Relaxed structures from a DFT study of the gas-phase reaction RuO4 + Si(NH2)3 → RuO3 + Si(O)(NH2)3; second reactant: a molecular model of a K centre, surface modeled: silicon nitride

They can include metastable forms and fragments. Learned potentials proposed many of the starting structures.

The products' complex (6 H, 3 N, 4 O, 1 Ru and 1 Si atoms, doublet), relaxed in ωB97X-D3(BJ):
15
pbc="F F F"
Ru 0.871 0.963 1.747
O 1.323 -0.499 2.404
O -0.744 0.84 0.79
O 1.938 2.059 1.093
O 0.193 1.799 3.058
N 1.248 -0.232 -0.452
H 1.727 -1.119 -0.404
H 1.766 0.418 -1.028
Si -0.498 -0.182 -0.501
N -1.022 -1.79 -0.332
H -2.01 -1.989 -0.358
H -0.541 -2.426 0.287
N -1.261 0.552 -1.817
H -1.551 1.515 -1.794
H -1.44 0.092 -2.693

An intermediate (6 H, 3 N, 4 O, 1 Ru and 1 Si atoms, doublet), relaxed in ωB97X-D3(BJ):
15
pbc="F F F"
Ru -0.812 -1.069 1.987
O -1.946 -0.109 2.721
O -1.526 -1.853 0.663
O 0.416 0.025 1.187
O 0.019 -2.2 2.87
N 0.496 -0.962 -1.474
H 1.405 -1.317 -1.727
H -0.208 -1.683 -1.458
Si 0.385 0.404 -0.469
N -1.097 1.154 -0.815
H -1.708 0.818 -1.539
H -1.513 1.867 -0.239
N 1.764 1.389 -0.575
H 2.433 1.464 0.172
H 1.892 2.073 -1.302
